Relaxed surfaces of YSc2N3 (C2/m)

Miller indices refer to the conventional cell with roughly a = 5.7 Å, b = 9.8 Å, c = 5.7 Å, beta = 109.5°. A slab's termination, or an adsorbate's site, needn't be the most stable one. Unless it was free, the lattice is the bulk crystal's, which may come from another functional.

A (131) slab (30 N, 20 Sc and 10 Y atoms), relaxed in r2SCAN:
60
Lattice="7.3353 0 0 -2.9255 8.8019 0 0 0 24.6904" pbc="T T F"
Y 0.373 2.532 7.636
Y 1.85 5.533 7.634
N 1.092 0.289 7.735
N 4.091 6.27 7.742
Sc 3.385 1.081 7.837
N 5.471 1.794 7.82
N 2.655 3.262 7.804
Sc 4.79 4.005 7.844
N -0.432 4.795 7.782
Sc -1.123 6.97 7.816
N 1.124 7.761 7.823
Sc 3.296 8.438 7.842
Y 1.111 0.377 10.034
N 3.364 1.121 9.982
Sc 5.518 1.827 10.02
N 0.377 2.615 10.027
Sc 2.551 3.303 9.984
N 4.788 3.969 9.97
Sc -0.317 4.759 10.003
N 1.803 5.467 10.023
Y 4.038 6.226 10.045
N -1.018 6.933 10.03
Sc 1.116 7.677 10.026
N 3.252 8.465 10.02
Y 3.32 1.098 12.346
Sc 0.381 2.561 12.345
N 2.501 3.33 12.337
Y 4.778 4.024 12.344
N -0.302 4.788 12.285
Sc 1.817 5.481 12.309
Sc -1.081 6.962 12.345
N 1.118 7.632 12.285
N 1.065 0.334 12.405
N 5.597 1.792 12.353
N 4.054 6.292 12.405
Sc 3.355 8.443 12.381
Y 1.135 7.698 14.645
Sc 1.079 0.364 14.687
N 3.31 1.153 14.72
Sc 5.547 1.819 14.707
N 0.386 2.507 14.663
Sc 2.58 3.295 14.67
N 4.734 4.001 14.708
Y -0.349 4.745 14.656
N 1.921 5.459 14.67
Sc 4.056 6.247 14.664
N -1.145 6.991 14.66
N 3.369 8.457 14.668
Sc 3.308 1.117 16.846
Sc 1.876 5.486 16.848
N 1.195 0.328 16.908
N 5.444 1.86 16.886
N 2.627 3.328 16.87
Sc 4.714 4.041 16.853
N 4.049 6.163 16.867
Sc -1.04 6.954 16.874
N 1.081 7.655 16.949
N -0.329 4.834 16.955
Y 0.39 2.59 17.054
Y 3.323 8.391 17.056

A (10-1) slab (30 N, 20 Sc and 10 Y atoms), relaxed in r2SCAN:
60
Lattice="6.5603 0 0 0 9.8479 0 0 0 24.6844" pbc="T T F"
Y 0.002 1.678 7.638
Y 0.002 8.17 7.638
N 4.884 3.327 7.733
N 4.884 6.521 7.733
N 1.716 0 7.777
N 4.836 0 7.809
Sc 3.266 1.622 7.84
N 1.656 3.336 7.821
Sc 0.036 4.924 7.83
Sc 3.263 4.924 7.81
N 1.656 6.512 7.821
Sc 3.266 8.226 7.84
Sc 1.609 0 9.991
Sc 4.957 0 9.989
N 0.025 1.592 10.027
N 3.24 1.602 9.969
Sc 1.632 3.298 10.025
Y 4.927 3.272 10.034
N 0.07 4.924 10.006
N 3.206 4.924 10.045
Sc 1.632 6.55 10.025
Y 4.927 6.575 10.034
N 3.24 8.246 9.969
N 0.025 8.256 10.027
N 5 0 12.324
Y 3.275 1.633 12.342
Sc 6.555 1.603 12.342
N 1.602 3.325 12.282
Sc 3.275 4.924 12.342
Sc 6.555 4.924 12.342
N 1.602 6.523 12.282
Y 3.275 8.215 12.342
Sc 6.555 8.245 12.342
N 1.55 0 12.361
N 4.949 3.325 12.403
N 4.949 6.523 12.403
N 3.345 4.924 14.639
Sc 1.594 0 14.695
Sc 4.941 0 14.693
N 3.31 1.602 14.716
N 6.526 1.592 14.658
Y 1.624 3.272 14.65
Sc 4.918 3.298 14.66
N 6.48 4.924 14.679
Y 1.624 6.575 14.65
Sc 4.918 6.55 14.66
N 3.31 8.246 14.716
N 6.526 8.256 14.658
Sc 3.284 1.622 16.844
Sc 3.284 8.226 16.844
N 1.715 0 16.876
N 4.835 0 16.907
N 4.894 3.336 16.864
Sc 3.287 4.924 16.874
Sc 6.515 4.924 16.855
N 4.894 6.512 16.864
Y 6.549 1.678 17.046
N 1.667 3.327 16.951
N 1.667 6.521 16.951
Y 6.549 8.17 17.046
